Relaxed structures from a DFT study of Be on Al's site in ScAl7N8 (Cm)

They can include metastable forms and reference structures, such as a clean host or a free molecule. Learned potentials proposed many of the starting structures, and made any amorphous part.

A periodic cell (Al55BeN64Sc8, atomic moments summing to 0.8 μB), relaxed in r2SCAN:
128
Lattice="-10.0372 -6.3218 -0.0035 10.0372 -6.3218 0.0035 0.0141 -6.3218 10.9645" pbc="T T T"
N -2.989 -9.468 0
Al 0.037 -9.485 0.035
N 2.009 -9.503 0.026
Sc -5.056 -9.373 0.015
N -3.042 -6.322 0.003
N 2.078 -6.322 0.004
Al 5.058 -6.322 0.021
N 7.012 -6.322 0.014
Sc -5.057 -3.272 0.015
N -2.99 -3.176 0
Al 0.037 -3.159 0.035
N 2.009 -3.142 0.026
Al 2.515 -11.127 0.944
Al -2.489 -11.035 0.942
Al -2.477 -7.888 0.928
Al 2.566 -7.893 0.941
Al 7.548 -7.931 0.945
Al -7.522 -7.839 0.941
Al -2.477 -4.756 0.928
Al 2.566 -4.751 0.941
N -0.601 -10.958 0.993
N -0.583 -7.996 0.985
N 4.456 -7.846 0.963
N -5.615 -7.617 0.989
N -5.615 -5.028 0.988
N 4.457 -4.798 0.963
N -0.583 -4.647 0.985
N -0.601 -1.686 0.993
Al -4.984 -11.075 2.733
Al 0.035 -7.923 2.743
Al 5.054 -7.892 2.736
Al 0.035 -4.721 2.743
Al 0.019 -1.598 2.75
N -3.081 -11.075 2.757
N 1.933 -11.059 2.759
Al 0.019 -11.045 2.75
N -8.105 -7.907 2.755
N -3.074 -7.882 2.754
N 1.948 -7.92 2.75
N 6.957 -7.891 2.76
Al -4.971 -7.844 2.764
Al -4.971 -4.801 2.764
N -3.074 -4.762 2.754
N 1.948 -4.724 2.751
N -0.624 -9.479 3.546
N 4.395 -6.322 3.525
N -0.624 -3.164 3.546
Al -7.456 -9.477 3.648
N -5.537 -9.466 3.638
Al -2.508 -9.48 3.638
N 4.501 -9.5 3.641
Al 7.529 -9.487 3.642
N -5.652 -6.322 3.588
Al 2.511 -6.322 3.637
Al -2.442 -12.644 3.657
N -0.525 -12.643 3.666
Al 2.5 -12.644 3.662
Al 2.582 -9.489 3.652
Al -2.424 -6.322 3.66
N -0.508 -6.322 3.659
N -2.951 -12.644 5.48
Al 0.032 -12.643 5.517
N 1.986 -12.644 5.513
Sc 5.027 -12.643 5.519
N -7.959 -9.483 5.473
Al -4.978 -9.481 5.506
N -3.026 -9.48 5.494
Sc 0.004 -9.484 5.478
N 2.078 -9.482 5.477
Al 5.059 -9.484 5.51
N 7.012 -9.486 5.498
Sc 10.041 -9.481 5.482
N -2.938 -6.322 5.483
Al 0.048 -6.322 5.51
N 2.002 -6.322 5.496
Sc 5.015 -6.322 5.473
Al -2.462 -14.21 6.428
Al 2.557 -14.242 6.434
Al -2.462 -11.077 6.429
Al 7.586 -11.075 6.432
Al -7.471 -11.048 6.427
Al 2.557 -11.044 6.434
Al -2.451 -7.89 6.429
Al 2.567 -7.916 6.431
N -0.576 -14.133 6.473
N -0.576 -11.153 6.473
N -5.587 -10.969 6.471
N 4.44 -10.96 6.484
N -5.597 -8.004 6.48
N 4.451 -7.995 6.474
N -0.567 -7.81 6.469
N -0.567 -4.833 6.469
Al -4.973 -14.217 8.245
N -3.065 -14.241 8.234
Al 0.035 -14.206 8.235
N 1.95 -14.215 8.247
Al -9.992 -11.083 8.228
N -8.082 -11.08 8.237
Al -4.973 -11.07 8.244
Al 0.035 -11.08 8.235
N 1.95 -11.072 8.247
N -3.065 -11.046 8.235
Al 5.061 -11.036 8.245
N 6.966 -11.046 8.24
Al -4.976 -7.929 8.241
N -3.071 -7.92 8.236
Al 0.045 -7.882 8.232
N 1.955 -7.886 8.241
N -0.617 -12.644 9.025
N -5.624 -9.49 9.048
N -0.629 -6.321 9.01
Al -2.436 -15.801 9.143
Al 2.524 -15.811 9.125
Al -2.516 -12.644 9.136
Al 2.594 -12.644 9.142
N 4.51 -12.644 9.142
Al 7.529 -12.644 9.115
Al -2.437 -9.486 9.143
Al 2.523 -9.476 9.125
N 4.413 -9.475 9.051
N -0.51 -15.807 9.155
Al -7.417 -12.644 9.157
N -5.507 -12.643 9.18
N -0.511 -9.479 9.155
N -8.032 -12.644 10.947
Be -4.881 -12.644 10.897
Sc 0.008 -12.644 10.957
Sc 9.98 -12.643 10.96

A periodic cell (Al27BeN32Sc4, charge +1), relaxed in HSE06:
64
Lattice="-5.0116 6.3218 5.4805 5.0116 6.3218 -5.4805 -5.0257 6.3218 -5.484" pbc="T T T"
Al 0.018 11.042 -8.191
N -0.6 9.474 -7.351
Al -2.502 9.474 -7.339
Al -2.419 12.645 -7.301
N -0.522 12.644 -7.31
N -2.969 9.424 -5.459
N 1.98 9.445 -5.492
Al -4.974 9.478 -5.465
N -2.918 12.644 -5.474
Al -4.975 15.812 -5.465
N -2.969 15.865 -5.458
Sc -0.08 9.261 -5.431
Sc -4.997 12.645 -5.372
Al 2.552 7.9 -4.552
Al -2.423 11.054 -4.555
N -0.534 11.055 -4.563
Al -2.424 14.235 -4.555
Al -2.589 7.77 -4.539
N -5.597 8.004 -4.493
N -5.621 10.936 -4.498
N -5.621 14.354 -4.499
N -5.597 17.286 -4.493
N -0.631 5.497 -4.44
N -0.632 7.149 -4.439
N -3.072 11.037 -2.769
Al 0.049 11.068 -2.778
N -3.072 14.253 -2.769
N -3.078 4.75 -2.72
N 1.936 4.763 -2.728
Al -4.994 7.926 -2.71
N -3.078 7.895 -2.721
N 1.936 7.883 -2.728
Al -4.982 11.043 -2.742
Al -4.982 14.245 -2.742
Al 0.046 4.856 -2.648
Al 0.045 7.79 -2.649
N -0.63 12.645 -2.034
N -0.526 3.192 -1.87
Al -7.515 9.493 -1.858
N -5.613 9.493 -1.871
N -0.527 9.454 -1.87
Al -2.513 12.644 -1.909
Al -2.466 3.16 -1.837
Al -2.518 6.323 -1.788
N -0.627 6.323 -1.779
Al -2.468 9.486 -1.837
Al -7.434 12.644 -1.84
N -5.494 12.645 -1.832
Be -4.746 12.643 -0.236
N -8.125 12.645 -0.076
Sc -0.135 12.644 -0.059
Al -4.983 6.323 0.017
N -3.046 6.323 0.038
N -3.032 9.522 -0.011
Sc -5.092 9.705 0.048
N -2.978 12.644 -0.048
Al -2.495 4.702 0.928
N -5.546 7.912 0.917
Al -2.495 7.943 0.927
Al -2.459 11.067 0.928
Al -7.602 11.198 0.942
N -3.058 4.748 2.747
Al -4.962 7.899 2.703
N -3.057 7.897 2.747

A periodic cell (Al27BeN32Sc4, net moment 1 μB), relaxed in HSE06:
64
Lattice="-5.0116 6.3218 5.4805 5.0116 6.3218 -5.4805 -5.0257 6.3218 -5.484" pbc="T T T"
Al 0.018 11.039 -8.21
N -0.621 9.48 -7.391
Al -2.515 9.479 -7.331
Al -2.437 12.642 -7.305
N -0.528 12.642 -7.312
N 1.983 6.32 -5.481
Sc -0.04 9.382 -5.468
Al -4.989 9.479 -5.452
N -3.014 9.462 -5.463
N 2.023 9.47 -5.484
N -2.946 12.642 -5.477
Al -4.988 15.805 -5.451
N -3.013 15.822 -5.463
Sc -5.021 12.642 -5.446
N -0.594 7.61 -4.499
Al -2.511 7.834 -4.544
Al 2.533 7.896 -4.549
N -5.611 7.995 -4.495
N -5.612 10.964 -4.493
Al -2.455 11.067 -4.539
N -0.564 11.111 -4.522
Al -2.455 14.216 -4.539
N -5.612 14.32 -4.493
N -5.611 17.289 -4.495
N -3.08 4.735 -2.726
Al 0.035 4.797 -2.71
N 1.936 4.756 -2.722
Al 0.035 7.844 -2.71
Al -4.993 7.923 -2.729
N -3.08 7.906 -2.726
N 1.936 7.885 -2.722
N -3.078 11.041 -2.739
Al -4.991 11.056 -2.722
Al 0.035 11.079 -2.746
Al -4.991 14.228 -2.722
N -3.079 14.243 -2.739
N -0.64 12.642 -1.971
N -0.63 6.32 -1.882
Al -7.525 9.483 -1.85
N -5.632 9.483 -1.911
Al -2.452 3.159 -1.828
N -0.524 3.172 -1.839
Al -2.518 6.32 -1.823
Al -2.451 9.481 -1.829
N -0.523 9.469 -1.838
Al -7.426 12.642 -1.812
N -5.51 12.642 -1.791
Al -2.537 12.642 -1.845
Be -4.886 12.642 -0.075
Al -4.984 6.32 0.019
N -3.036 6.32 0.025
N -2.988 9.492 -0.004
Sc -5.051 9.58 0.012
N -8.048 12.642 -0.024
Sc -0.066 12.642 -0.023
Al -2.479 4.715 0.942
Al -2.479 7.925 0.942
Al -7.522 11.128 0.937
Al -2.479 11.067 0.932
N -5.576 7.851 0.959
N -5.605 11.352 0.981
Al -4.977 7.883 2.735
N -3.066 4.753 2.759
N -3.067 7.887 2.759

A periodic cell (Al27BeN32Sc4, charge -1), relaxed in HSE06:
64
Lattice="-5.0116 6.3218 5.4805 5.0116 6.3218 -5.4805 -5.0257 6.3218 -5.484" pbc="T T T"
Al 0.02 11.035 -8.223
N -0.635 9.482 -7.415
Al -2.522 9.482 -7.327
Al -2.445 12.642 -7.313
N -0.527 12.642 -7.313
Al -2.521 15.802 -7.327
N 1.986 6.319 -5.463
Sc -0.016 9.426 -5.481
Al -4.995 9.484 -5.451
N -3.036 9.477 -5.466
N 2.056 9.483 -5.484
Sc -5.023 12.642 -5.479
N -2.951 12.643 -5.482
Al -4.994 15.8 -5.451
N -3.036 15.809 -5.466
Be 0.008 6.319 -5.426
Al -2.445 7.858 -4.552
Al 2.521 7.892 -4.551
N -0.571 7.753 -4.526
N -5.617 7.997 -4.498
N -5.603 10.98 -4.49
Al -2.466 11.07 -4.535
N -0.579 11.134 -4.507
Al -2.465 14.215 -4.535
N -5.603 14.304 -4.489
N -5.617 17.287 -4.498
Al 0.021 4.781 -2.768
Al 0.021 7.86 -2.769
N -3.078 4.729 -2.73
N 1.936 4.755 -2.721
Al -4.991 7.927 -2.743
N -3.077 7.912 -2.73
N 1.936 7.886 -2.721
N -3.082 11.042 -2.728
Al -4.999 11.066 -2.707
Al 0.026 11.082 -2.738
Al -4.999 14.218 -2.707
N -3.082 14.24 -2.727
N -0.629 6.321 -1.919
N -5.646 9.481 -1.934
N -0.641 12.643 -1.949
Al -2.439 3.161 -1.828
N -0.52 3.166 -1.83
Al -2.513 6.32 -1.842
Al -2.438 9.479 -1.827
N -0.519 9.474 -1.83
Al -7.428 12.642 -1.799
N -5.526 12.642 -1.779
Al -2.547 12.641 -1.818
Al -4.99 6.32 0.024
N -3.034 6.32 0.017
Sc -5.028 9.536 -0.001
N -2.956 9.478 -0.003
N -8.024 12.642 -0.004
Sc -0.047 12.642 -0.005
Al -2.465 4.722 0.946
Al -2.465 7.918 0.947
Al -7.456 11.105 0.93
Al -2.49 11.068 0.931
N -5.59 7.828 0.973
N -5.582 11.209 0.955
Al -4.985 7.881 2.741
N -3.072 4.757 2.759
N -3.072 7.883 2.759

A periodic cell (Al27BeN32Sc4, net moment 1 μB), relaxed in HSE06:
64
Lattice="-5.0116 6.3218 5.4805 5.0116 6.3218 -5.4805 -5.0257 6.3218 -5.484" pbc="T T T"
Al 0.03 11.035 -8.2
N -0.634 9.48 -7.407
Al -2.52 9.481 -7.322
Al -2.442 12.641 -7.314
N -0.527 12.641 -7.311
Al -2.52 15.802 -7.322
N 2.314 6.32 -5.466
Sc -0.01 9.421 -5.48
Al -4.987 9.503 -5.461
N -3.041 9.487 -5.468
N 2.067 9.478 -5.479
Sc -5.02 12.641 -5.481
N -2.951 12.641 -5.487
Al -4.987 15.78 -5.461
N -3.041 15.796 -5.468
Be -0.546 6.32 -5.44
N -0.61 7.747 -4.532
Al -2.487 7.898 -4.53
N -5.563 8.002 -4.495
Al 2.595 7.961 -4.509
N -5.602 10.984 -4.482
Al -2.462 11.073 -4.545
N -0.576 11.128 -4.51
Al -2.462 14.21 -4.545
N -5.602 14.299 -4.482
N -5.563 17.281 -4.495
Al 0.018 4.788 -2.776
Al 0.018 7.851 -2.776
N -3.077 4.722 -2.717
N 1.939 4.752 -2.731
Al -4.981 7.926 -2.719
N -3.077 7.917 -2.717
N 1.939 7.887 -2.731
N -3.08 11.049 -2.729
Al -5.003 11.066 -2.699
Al 0.034 11.065 -2.748
Al -5.003 14.217 -2.699
N -3.08 14.234 -2.729
N -0.623 6.32 -1.923
N -5.645 9.482 -1.927
Al -2.49 12.641 -1.895
N -0.601 12.641 -1.949
Al -2.432 3.157 -1.825
N -0.516 3.173 -1.837
Al -2.507 6.32 -1.839
Al -2.431 9.482 -1.825
N -0.515 9.466 -1.837
Al -7.465 12.641 -1.842
N -5.557 12.641 -1.75
Al -4.987 6.32 0.026
N -3.032 6.32 0.015
Sc -5.021 9.54 0.001
N -2.944 9.483 0.001
Sc -10.032 12.641 -0.008
N -7.965 12.641 -0.005
Al -2.462 4.729 0.942
Al -2.462 7.91 0.942
N -5.622 11.214 0.949
N -5.588 7.833 0.971
Al -2.417 11 0.971
Al -7.498 11.064 0.95
Al -4.978 7.896 2.733
N -3.072 4.749 2.753
N -3.072 7.89 2.753

A periodic cell (Al27BeN32Sc4, charge +1), relaxed in DD-RSH-CAM:
64
Lattice="-5.0116 6.3218 5.4805 5.0116 6.3218 -5.4805 -5.0257 6.3218 -5.484" pbc="T T T"
Al 0.02 11.044 -8.195
N -0.601 9.476 -7.36
Al -2.501 9.47 -7.336
Al -2.422 12.645 -7.3
N -0.527 12.645 -7.313
N -2.97 9.428 -5.456
N 1.981 9.448 -5.493
Al -4.98 9.476 -5.459
N -2.918 12.645 -5.473
Al -4.98 15.814 -5.459
N -2.97 15.861 -5.456
Sc -0.08 9.272 -5.437
Sc -4.998 12.645 -5.372
Al 2.549 7.902 -4.554
Al -2.424 11.056 -4.55
N -0.538 11.062 -4.559
Al -2.424 14.233 -4.55
Al -2.588 7.769 -4.542
N -5.603 8.002 -4.492
N -5.621 10.936 -4.498
N -5.621 14.353 -4.498
N -5.603 17.287 -4.492
N -0.635 5.497 -4.436
N -0.635 7.15 -4.436
N -3.072 11.036 -2.764
Al 0.05 11.069 -2.777
N -3.072 14.253 -2.764
N -3.076 4.751 -2.723
N 1.939 4.759 -2.727
Al -4.991 7.924 -2.715
N -3.076 7.895 -2.723
N 1.939 7.886 -2.727
Al -4.981 11.043 -2.744
Al -4.981 14.246 -2.744
Al 0.05 4.863 -2.649
Al 0.05 7.783 -2.649
N -0.63 12.645 -2.035
N -0.523 3.196 -1.871
N -0.522 9.449 -1.871
Al -7.512 9.497 -1.856
N -5.612 9.491 -1.88
Al -2.511 12.645 -1.907
Al -2.461 3.162 -1.838
Al -2.518 6.323 -1.791
N -0.628 6.323 -1.779
Al -2.46 9.483 -1.838
Al -7.435 12.645 -1.837
N -5.495 12.644 -1.834
Be -4.753 12.644 -0.23
N -8.125 12.645 -0.072
Sc -0.134 12.645 -0.06
Al -4.982 6.323 0.015
N -3.045 6.323 0.035
N -3.03 9.519 -0.012
Sc -5.092 9.695 0.044
N -2.98 12.645 -0.048
Al -2.492 4.704 0.928
N -5.55 7.905 0.921
Al -2.492 7.941 0.928
Al -2.462 11.066 0.926
Al -7.6 11.198 0.939
N -3.058 4.748 2.746
Al -4.962 7.898 2.703
N -3.058 7.897 2.746

A periodic cell (Al27BeN32Sc4, net moment 1 μB), relaxed in DD-RSH-CAM:
64
Lattice="-5.0116 6.3218 5.4805 5.0116 6.3218 -5.4805 -5.0257 6.3218 -5.484" pbc="T T T"
Al 0.017 11.037 -8.21
N -0.623 9.479 -7.393
Al -2.515 9.479 -7.332
Al -2.435 12.642 -7.305
N -0.528 12.642 -7.312
N 1.987 6.32 -5.48
Sc -0.036 9.389 -5.472
N -3.012 9.462 -5.463
N 2.026 9.469 -5.483
N -2.945 12.642 -5.477
N -3.011 15.822 -5.463
Al -4.99 9.479 -5.449
Sc -5.021 12.642 -5.447
Al -4.989 15.805 -5.449
N -0.595 7.613 -4.497
Al -2.512 7.832 -4.543
Al 2.536 7.897 -4.547
N -5.611 7.994 -4.494
N -5.612 10.964 -4.494
Al -2.454 11.068 -4.538
N -0.567 11.113 -4.519
Al -2.454 14.215 -4.538
N -5.612 14.32 -4.494
N -5.611 17.29 -4.495
N -3.081 4.735 -2.726
Al 0.035 4.8 -2.708
N 1.935 4.757 -2.722
Al 0.035 7.841 -2.708
Al -4.994 7.925 -2.729
N -3.081 7.905 -2.726
N 1.935 7.884 -2.722
N -3.08 11.042 -2.738
Al -4.992 11.054 -2.725
Al 0.034 11.081 -2.745
Al -4.992 14.23 -2.725
N -3.08 14.243 -2.738
N -0.64 12.642 -1.97
N -0.632 6.32 -1.881
Al -7.526 9.483 -1.852
N -5.634 9.483 -1.913
Al -2.451 3.159 -1.828
N -0.525 3.172 -1.839
Al -2.519 6.32 -1.823
Al -2.45 9.481 -1.829
N -0.524 9.469 -1.838
Al -7.427 12.642 -1.813
N -5.511 12.642 -1.796
Al -2.536 12.642 -1.846
Be -4.887 12.642 -0.075
Al -4.985 6.32 0.021
N -3.036 6.32 0.025
N -2.985 9.493 -0.004
Sc -5.047 9.573 0.008
N -8.045 12.642 -0.024
Sc -0.063 12.642 -0.022
Al -2.477 4.715 0.942
Al -2.477 7.926 0.942
Al -7.523 11.13 0.938
Al -2.475 11.066 0.933
N -5.578 7.849 0.962
N -5.606 11.35 0.983
Al -4.978 7.882 2.735
N -3.068 4.752 2.758
N -3.068 7.888 2.758

A periodic cell (Al27BeN32Sc4, charge -1), relaxed in DD-RSH-CAM:
64
Lattice="-5.0116 6.3218 5.4805 5.0116 6.3218 -5.4805 -5.0257 6.3218 -5.484" pbc="T T T"
Al 0.019 11.034 -8.224
N -0.636 9.482 -7.415
Al -2.522 9.483 -7.328
Al -2.444 12.643 -7.313
N -0.528 12.642 -7.313
Al -2.521 15.802 -7.328
N 1.991 6.319 -5.463
Sc -0.016 9.428 -5.481
N -3.036 9.477 -5.466
N 2.056 9.483 -5.484
Sc -5.022 12.642 -5.479
N -2.951 12.643 -5.482
N -3.035 15.808 -5.466
Be 0.004 6.319 -5.421
Al -4.996 9.483 -5.449
Al -4.995 15.801 -5.449
Al -2.444 7.857 -4.551
Al 2.524 7.893 -4.55
N -0.573 7.757 -4.523
N -5.616 7.997 -4.497
N -5.604 10.979 -4.491
Al -2.465 11.071 -4.535
N -0.58 11.136 -4.506
Al -2.464 14.214 -4.534
N -5.604 14.305 -4.491
N -5.616 17.287 -4.498
Al 0.02 4.782 -2.768
Al 0.02 7.858 -2.769
N -3.08 4.729 -2.729
N 1.935 4.755 -2.721
Al -4.992 7.929 -2.743
N -3.079 7.912 -2.729
N 1.936 7.886 -2.722
N -3.083 11.042 -2.728
Al -5 11.064 -2.71
Al 0.026 11.083 -2.739
Al -5 14.22 -2.709
N -3.083 14.24 -2.727
N -0.63 6.321 -1.919
N -5.647 9.481 -1.935
N -0.639 12.643 -1.949
Al -2.438 3.161 -1.828
N -0.522 3.165 -1.83
Al -2.513 6.32 -1.842
Al -2.437 9.479 -1.827
N -0.52 9.474 -1.83
Al -7.428 12.642 -1.799
N -5.528 12.642 -1.784
Al -2.545 12.641 -1.819
Al -4.991 6.32 0.026
N -3.034 6.32 0.018
Sc -5.027 9.535 -0.001
N -2.955 9.478 -0.003
N -8.022 12.642 -0.004
Sc -0.044 12.642 -0.005
Al -2.464 4.72 0.946
Al -2.463 7.919 0.947
Al -7.456 11.105 0.931
Al -2.487 11.068 0.931
N -5.591 7.827 0.973
N -5.584 11.206 0.958
Al -4.985 7.88 2.74
N -3.073 4.756 2.758
N -3.073 7.884 2.759

A periodic cell (Al27BeN32Sc4, net moment 1 μB), relaxed in DD-RSH-CAM:
64
Lattice="-5.0116 6.3218 5.4805 5.0116 6.3218 -5.4805 -5.0257 6.3218 -5.484" pbc="T T T"
Al 0.03 11.033 -8.201
N -0.635 9.479 -7.408
Al -2.52 9.48 -7.322
Al -2.44 12.641 -7.315
N -0.528 12.641 -7.312
Al -2.52 15.803 -7.322
N 2.32 6.32 -5.466
Sc -0.01 9.421 -5.48
Al -4.987 9.503 -5.458
N -3.041 9.487 -5.468
N 2.068 9.477 -5.478
Sc -5.02 12.641 -5.481
N -2.95 12.641 -5.488
Al -4.987 15.78 -5.458
N -3.041 15.796 -5.468
Be -0.561 6.32 -5.435
N -0.616 7.75 -4.53
Al -2.488 7.898 -4.528
N -5.561 8.002 -4.494
Al 2.603 7.967 -4.505
N -5.603 10.983 -4.482
Al -2.461 11.074 -4.546
N -0.577 11.129 -4.51
Al -2.461 14.209 -4.546
N -5.603 14.3 -4.482
N -5.561 17.281 -4.494
Al 0.017 4.79 -2.778
Al 0.017 7.85 -2.778
N -3.079 4.721 -2.715
N 1.939 4.752 -2.733
Al -4.981 7.928 -2.72
N -3.079 7.918 -2.715
N 1.938 7.887 -2.733
Al -5.004 11.065 -2.701
N -3.08 11.05 -2.729
Al 0.033 11.067 -2.749
Al -5.004 14.218 -2.701
N -3.08 14.233 -2.729
N -0.624 6.32 -1.925
N -5.646 9.482 -1.928
Al -2.482 12.641 -1.902
N -0.599 12.641 -1.949
Al -2.43 3.156 -1.824
N -0.517 3.173 -1.838
Al -2.507 6.32 -1.839
Al -2.43 9.483 -1.824
N -0.516 9.467 -1.838
Al -7.466 12.641 -1.843
N -5.563 12.641 -1.754
Al -4.988 6.32 0.027
N -3.032 6.32 0.016
Sc -5.021 9.54 0.001
N -2.943 9.484 0.002
Sc -10.025 12.641 -0.008
N -7.963 12.642 -0.004
Al -2.461 4.729 0.942
Al -2.461 7.91 0.942
N -5.589 7.832 0.971
Al -2.408 10.994 0.975
Al -7.499 11.063 0.953
N -5.627 11.211 0.951
Al -4.978 7.894 2.732
N -3.074 4.748 2.752
N -3.074 7.891 2.752
